Relaxed structures: Pmc21 AlInN2(110) [wurtzite (10-10)] on Cmcm InPO4(010)

1 cell of AlInN2(110) on 1 of InPO4(010), with [001] along [100]; the film is strained by +2.2% and −0.7% in the plane and −0.6% along its normal. The learned potential PET-MAD placed the film on the substrate, for up to three pairs of terminations. DFT then relaxed up to 6 Å on each side of the interface, with the rest of the substrate held and the rest of the film rigid, and the same atoms of each slab alone.

The interface (14 Al, 24 In, 28 N, 40 O and 10 P atoms), relaxed in r2SCAN+rVV10:
116
Lattice="5.3292 0 0 0 6.7833 0 0 0 51.2" pbc="T T F"
O 3.401 3.789 6.694
O 3.394 6.385 6.69
P 2.889 5.087 7.324
O 1.306 5.084 7.578
In 5.055 3.429 8.231
In 5.054 6.747 8.231
O 1.202 1.693 8.385
O 3.814 1.696 8.437
O 3.697 5.09 8.693
P 2.501 1.695 9.316
O 2.547 0.417 10.116
O 2.547 2.973 10.115
O 0.037 3.777 10.272
O 0.035 6.397 10.271
P 0.006 5.087 11.033
O 1.273 5.088 11.938
O 4.056 5.088 11.938
In 2.665 0 12.173
In 2.665 3.392 12.173
O 1.273 1.696 12.408
O 4.056 1.696 12.408
P 0 1.696 13.317
O 0 0.405 14.104
O 0 2.986 14.104
O 2.665 3.797 14.215
O 2.665 6.378 14.215
P 2.665 5.088 15.002
O 1.392 5.088 15.911
O 3.937 5.088 15.911
In 0 0 16.146
In 0 3.392 16.146
O 1.392 1.696 16.381
O 3.937 1.696 16.381
P 2.665 1.696 17.29
O 2.665 0.405 18.076
O 2.665 2.986 18.076
O 0 3.797 18.187
O 0 6.378 18.187
P 0 5.088 18.974
O 1.273 5.088 19.883
O 4.056 5.088 19.883
In 2.665 0 20.118
In 2.665 3.392 20.118
O 1.273 1.696 20.353
O 4.056 1.696 20.353
P 5.327 1.683 21.276
O 5.306 0.348 22.001
O 5.32 3.007 22.03
O 2.692 3.784 22.188
O 2.754 6.36 22.17
P 2.748 5.079 22.956
O 1.468 1.579 23.602
O 1.459 5.124 23.872
O 4.01 5.054 23.907
O 4.126 1.706 24.029
In 0.206 3.414 24.126
In 0.079 6.73 24.137
P 2.676 1.679 24.51
O 2.435 3.031 25.171
O 2.557 0.42 25.371
N 0.137 3.618 26.482
N 5.204 6.709 26.467
Al 3.39 0.108 26.889
In 3.408 3.562 26.895
In 0.687 1.708 27.441
Al 0.673 5.239 27.398
N 2.547 5.363 27.523
N 2.841 1.686 27.797
N 0.177 5.304 29.34
N 5.255 1.606 29.509
In 3.329 5.215 29.523
Al 3.367 1.744 29.576
N 2.569 0.227 30.347
Al 0.693 0.109 30.369
In 0.664 3.418 30.395
N 2.855 3.351 30.506
In 3.357 0.085 32.291
N 0.208 0.161 32.258
Al 3.372 3.412 32.343
N 5.251 3.291 32.428
N 2.586 1.887 33.148
Al 0.707 1.767 33.233
N 2.875 5.019 33.318
In 0.692 5.094 33.283
N 0.208 1.827 35.097
In 3.357 1.751 35.13
Al 3.372 5.079 35.183
N 5.251 4.957 35.268
N 2.586 3.553 35.988
Al 0.707 3.433 36.072
In 0.692 6.76 36.123
N 2.875 6.685 36.157
N 0.208 3.494 37.936
In 3.357 3.417 37.97
Al 3.372 6.745 38.022
N 5.251 6.623 38.107
N 2.586 5.219 38.827
Al 0.707 5.099 38.912
In 0.692 1.643 38.962
N 2.875 1.568 38.996
In 3.327 5.1 40.84
N 0.187 5.173 40.775
N 5.246 1.502 40.947
Al 3.36 1.615 40.853
N 2.579 0.122 41.686
In 0.69 3.321 41.738
Al 0.712 6.763 41.71
N 2.869 3.21 41.795
N 0.142 0.04 43.59
Al 3.315 3.273 43.721
In 3.303 0.028 43.757
N 5.205 3.17 43.808
Al 0.804 1.647 44.225
N 2.535 1.809 44.523
N 2.814 4.897 44.469
In 0.768 4.967 44.473

The strained slab of Pmc21 AlInN2(110) [wurtzite (10-10)] alone (14 Al, 14 In and 28 N atoms), relaxed in r2SCAN+rVV10:
56
Lattice="5.3292 0 0 0 6.7833 0 0 0 32" pbc="T T F"
In 3.437 3.54 7.141
N 5.197 6.691 7.089
N 0.157 3.606 7.163
Al 3.469 0.075 7.399
N 2.541 5.332 7.823
In 0.644 1.689 7.86
Al 0.648 5.234 7.897
N 2.813 1.688 8.035
N 0.2 5.298 9.831
N 5.238 1.596 9.941
Al 3.373 1.748 9.912
In 3.355 5.187 9.882
N 2.577 0.224 10.676
Al 0.691 0.108 10.769
In 0.66 3.402 10.78
N 2.852 3.335 10.856
N 0.207 0.158 12.63
In 3.355 0.082 12.664
Al 3.37 3.409 12.716
N 5.249 3.288 12.801
N 2.584 1.884 13.521
Al 0.706 1.763 13.606
N 2.874 5.016 13.69
In 0.691 5.09 13.656
In 3.355 1.748 15.503
N 0.207 1.824 15.469
N 5.249 4.954 15.64
Al 3.37 5.075 15.555
Al 0.706 3.429 16.445
N 2.584 3.55 16.36
N 2.874 6.682 16.53
In 0.691 6.757 16.495
In 3.355 3.414 18.342
N 0.207 3.49 18.308
Al 3.37 6.741 18.394
N 5.249 6.62 18.479
N 2.584 5.216 19.199
In 0.691 1.64 19.334
Al 0.706 5.096 19.284
N 2.874 1.565 19.369
N 0.186 5.169 21.147
Al 3.358 1.612 21.225
In 3.326 5.096 21.213
N 5.244 1.499 21.319
N 2.578 0.119 22.058
In 0.689 3.317 22.11
Al 0.711 6.759 22.083
N 2.867 3.207 22.168
N 0.14 0.037 23.962
In 3.301 0.024 24.129
Al 3.313 3.269 24.093
N 5.204 3.166 24.18
Al 0.802 1.643 24.598
N 2.812 4.894 24.841
In 0.766 4.964 24.846
N 2.533 1.805 24.895
